Relaxed surfaces of Ta3Ga2N (P4132)

Miller indices refer to the conventional cell with roughly a = 7.0 Å. A slab's termination, or an adsorbate's site, needn't be the most stable one. Unless it was free, the lattice is the bulk crystal's, which may come from another functional.

A (111) slab (24 Ga, 12 N and 36 Ta atoms), relaxed in RPBE with the first 36 atoms held:
72
Lattice="9.9935 0 0 4.9967 8.6546 0 0 0 26.6805" pbc="T T F"
Ga 0 0 6.198
Ta 7.144 0.758 6.717
Ta 2.081 2.088 6.717
Ta 5.765 5.808 6.717
Ga 4.997 2.885 6.817
N 9.993 5.77 6.881
Ga 4.271 0.349 7.118
Ga 7.556 3.524 7.118
Ga 3.163 4.781 7.118
Ta 10.498 4.12 7.946
Ta 8.312 6.157 7.946
Ta 11.17 7.032 7.946
Ta 9.165 1.5 8.531
Ta 14.105 7.188 8.531
Ta 6.71 8.622 8.531
N 7.533 0.036 8.618
N 1.262 2.113 8.618
N 6.196 6.506 8.618
Ta 6.236 1.694 9.248
Ta 3.346 2.407 9.248
Ta 5.408 4.554 9.248
Ga 8.182 3.931 9.821
Ga 12.492 5.121 9.821
Ga 9.306 8.258 9.821
Ga 9.993 5.77 10.28
N 4.997 2.885 10.611
Ta 10.792 2.885 10.611
Ta 7.096 6.52 10.611
Ta 12.092 7.904 10.611
Ga 0 0 10.943
Ga 2.498 0.649 11.402
Ga 8.182 1.839 11.402
Ga 4.31 6.166 11.402
Ta 5.396 1.212 11.999
Ta 3.348 3.375 11.999
Ta 6.246 4.067 11.999
N 11.235 3.598 12.645
Ta 9.145 4.295 12.648
N 7.492 5.781 12.645
Ta 11.694 5.772 12.648
Ta 9.141 7.241 12.648
N 11.254 7.931 12.645
Ta 10.378 1.659 13.349
Ta 6.241 7.492 13.349
Ta 13.361 8.158 13.349
Ga 3.166 1.045 13.915
Ga 7.505 2.219 13.915
Ga 4.319 5.39 13.915
Ga 4.997 2.885 14.307
Ta 5.802 0.035 14.669
Ta 2.126 3.612 14.669
Ta 7.062 5.007 14.669
N 0 0 14.808
Ga 9.993 5.77 15.033
Ga 9.298 3.304 15.443
Ga 12.476 6.401 15.443
Ga 8.206 7.604 15.443
Ta 8.285 0.368 16.218
Ta 1.173 1.296 16.218
Ta 5.532 6.991 16.218
Ta 4.083 1.495 16.596
Ta 6.657 2.788 16.596
Ta 4.25 4.371 16.596
N 6.142 0.756 16.814
N 2.581 2.957 16.814
N 6.267 4.941 16.814
Ta 11.253 4.47 17.239
Ta 8.238 5.329 17.239
Ta 10.49 7.51 17.239
Ga 9.166 2.667 17.915
Ga 13.094 6.604 17.915
Ga 7.721 8.038 17.915

A (111) slab (24 Ga, 12 N and 36 Ta atoms), relaxed in RPBE with the first 36 atoms held:
72
Lattice="9.9935 0 0 4.9967 8.6546 0 0 0 26.6805" pbc="T T F"
Ga 9.17 2.664 6.274
Ga 13.095 6.61 6.274
Ga 7.715 8.036 6.274
Ta 11.254 4.47 6.944
Ta 8.238 5.328 6.944
Ta 10.489 7.511 6.944
N 6.143 0.755 7.36
N 2.579 2.957 7.36
N 6.268 4.942 7.36
Ta 4.077 1.494 7.577
Ta 6.661 2.784 7.577
Ta 4.252 4.377 7.577
Ta 8.295 0.374 7.991
Ta 1.173 1.284 7.991
Ta 5.522 6.997 7.991
Ga 9.299 3.296 8.747
Ga 12.483 6.405 8.747
Ga 8.199 7.608 8.747
Ga 9.993 5.77 9.143
N 0 0 9.425
Ta 5.802 0.039 9.507
Ta 2.13 3.611 9.507
Ta 7.059 5.005 9.507
Ga 4.997 2.885 9.821
Ga 3.185 1.046 10.28
Ga 7.495 2.236 10.28
Ga 4.31 5.373 10.28
Ta 10.393 1.673 10.877
Ta 6.246 7.472 10.877
Ta 13.342 8.164 10.877
N 11.243 3.606 11.529
Ta 9.144 4.298 11.529
N 7.495 5.77 11.529
Ta 11.693 5.77 11.529
Ta 9.144 7.242 11.529
N 11.243 7.933 11.529
Ta 5.398 1.212 12.186
Ta 3.348 3.374 12.186
Ta 6.245 4.068 12.186
Ga 2.511 0.636 12.778
Ga 8.188 1.856 12.778
Ga 4.292 6.162 12.778
Ga 0 0 13.258
N 4.997 2.885 13.559
Ta 10.803 2.878 13.568
Ta 7.084 6.515 13.568
Ta 12.093 7.917 13.568
Ga 9.993 5.77 13.884
Ga 8.168 3.902 14.454
Ga 12.524 5.123 14.454
Ga 9.289 8.285 14.454
Ta 6.241 1.699 14.937
Ta 3.347 2.401 14.937
Ta 5.402 4.555 14.937
N 7.533 0.043 15.57
N 1.268 2.109 15.57
N 6.189 6.502 15.57
Ta 9.17 1.5 15.668
Ta 14.102 7.192 15.668
Ta 6.708 8.617 15.668
Ta 10.506 4.119 16.24
Ta 8.308 6.151 16.24
Ta 11.167 7.039 16.24
Ga 4.266 0.343 17.139
Ga 7.563 3.523 17.139
Ga 3.161 4.788 17.139
Ga 4.997 2.885 17.334
N 9.993 5.77 17.3
Ta 7.146 0.754 17.477
Ta 2.077 2.089 17.477
Ta 5.767 5.812 17.477
Ga 0 0 17.999

A (111) slab with OH added as an adsorbate (24 Ga, 1 H, 12 N, 1 O and 36 Ta atoms), relaxed in RPBE with the first 36 atoms held:
74
Lattice="9.9935 0 0 4.9967 8.6546 0 0 0 26.6805" pbc="T T F"
Ga 0 0 6.198
Ta 7.144 0.758 6.717
Ta 2.081 2.088 6.717
Ta 5.765 5.808 6.717
Ga 4.997 2.885 6.817
N 9.993 5.77 6.881
Ga 4.271 0.349 7.118
Ga 7.556 3.524 7.118
Ga 3.163 4.781 7.118
Ta 10.498 4.12 7.946
Ta 8.312 6.157 7.946
Ta 11.17 7.032 7.946
Ta 9.165 1.5 8.531
Ta 14.105 7.188 8.531
Ta 6.71 8.622 8.531
N 7.533 0.036 8.618
N 1.262 2.113 8.618
N 6.196 6.506 8.618
Ta 6.236 1.694 9.248
Ta 3.346 2.407 9.248
Ta 5.408 4.554 9.248
Ga 8.182 3.931 9.821
Ga 12.492 5.121 9.821
Ga 9.306 8.258 9.821
Ga 9.993 5.77 10.28
N 4.997 2.885 10.611
Ta 10.792 2.885 10.611
Ta 7.096 6.52 10.611
Ta 12.092 7.904 10.611
Ga 0 0 10.943
Ga 2.498 0.649 11.402
Ga 8.182 1.839 11.402
Ga 4.31 6.166 11.402
Ta 5.396 1.212 11.999
Ta 3.348 3.375 11.999
Ta 6.246 4.067 11.999
N 11.233 3.596 12.645
Ta 9.144 4.296 12.65
N 7.491 5.783 12.645
Ta 11.694 5.771 12.65
Ta 9.142 7.242 12.65
N 11.256 7.93 12.645
Ta 10.372 1.659 13.343
Ta 6.245 7.497 13.343
Ta 13.364 8.152 13.343
Ga 3.163 1.051 13.915
Ga 7.502 2.214 13.915
Ga 4.326 5.389 13.914
Ga 4.997 2.884 14.315
Ta 5.795 0.031 14.664
Ta 2.126 3.62 14.664
Ta 7.069 5.003 14.664
N 0 0 14.808
Ga 9.994 5.77 15.055
Ga 9.292 3.311 15.448
Ga 12.474 6.391 15.448
Ga 8.215 7.607 15.449
Ta 8.266 0.372 16.196
Ta 1.186 1.309 16.196
Ta 5.538 6.972 16.196
Ta 4.096 1.485 16.604
Ta 6.66 2.804 16.604
Ta 4.236 4.364 16.604
N 6.143 0.761 16.8
N 2.585 2.953 16.8
N 6.263 4.939 16.8
Ta 11.257 4.443 17.249
Ta 8.214 5.34 17.25
Ta 10.512 7.526 17.249
Ga 9.163 2.532 17.886
Ga 13.212 6.666 17.886
Ga 7.605 8.108 17.886
O 9.994 5.77 18.524
H 9.995 5.769 19.494

A (111) slab with OH added as an adsorbate (24 Ga, 1 H, 12 N, 1 O and 36 Ta atoms), relaxed in RPBE with the first 36 atoms held:
74
Lattice="9.9935 0 0 4.9967 8.6546 0 0 0 26.6805" pbc="T T F"
Ga 9.17 2.664 6.274
Ga 13.095 6.61 6.274
Ga 7.715 8.036 6.274
Ta 11.254 4.47 6.944
Ta 8.238 5.328 6.944
Ta 10.489 7.511 6.944
N 6.143 0.755 7.36
N 2.579 2.957 7.36
N 6.268 4.942 7.36
Ta 4.077 1.494 7.577
Ta 6.661 2.784 7.577
Ta 4.252 4.377 7.577
Ta 8.295 0.374 7.991
Ta 1.173 1.284 7.991
Ta 5.522 6.997 7.991
Ga 9.299 3.296 8.747
Ga 12.483 6.405 8.747
Ga 8.199 7.608 8.747
Ga 9.993 5.77 9.143
N 0 0 9.425
Ta 5.802 0.039 9.507
Ta 2.13 3.611 9.507
Ta 7.059 5.005 9.507
Ga 4.997 2.885 9.821
Ga 3.185 1.046 10.28
Ga 7.495 2.236 10.28
Ga 4.31 5.373 10.28
Ta 10.393 1.673 10.877
Ta 6.246 7.472 10.877
Ta 13.342 8.164 10.877
N 11.243 3.606 11.529
Ta 9.144 4.298 11.529
N 7.495 5.77 11.529
Ta 11.693 5.77 11.529
Ta 9.144 7.242 11.529
N 11.243 7.933 11.529
Ta 5.397 1.212 12.183
Ta 3.344 3.371 12.185
Ta 6.242 4.075 12.187
Ga 2.509 0.631 12.776
Ga 8.194 1.846 12.778
Ga 4.285 6.156 12.783
Ga 5.001 8.635 13.256
N 4.998 2.884 13.552
Ta 10.805 2.883 13.563
Ta 7.081 6.513 13.58
Ta 12.098 7.911 13.572
Ga 10 5.775 13.882
Ga 8.167 3.911 14.436
Ga 12.529 5.114 14.471
Ga 9.28 8.278 14.456
Ta 6.235 1.694 14.921
Ta 3.345 2.385 14.927
Ta 5.391 4.544 14.931
N 7.516 0.033 15.57
Ta 9.172 1.482 15.61
N 1.266 2.089 15.555
N 6.162 6.463 15.599
Ta 14.091 7.178 15.703
Ta 6.684 8.582 15.695
Ta 10.503 4.101 16.236
Ta 11.165 7.017 16.248
Ta 8.284 6.128 16.259
Ga 4.24 0.315 17.131
Ga 7.552 3.476 17.072
Ga 3.207 4.789 17.128
Ga 4.993 2.852 17.324
N 9.989 5.751 17.298
Ta 7.14 0.761 17.468
Ta 2.093 2.12 17.469
Ta 5.862 5.836 17.666
Ga 9.928 0.141 17.985
O 6.057 5.759 19.572
H 6.707 5.953 20.258
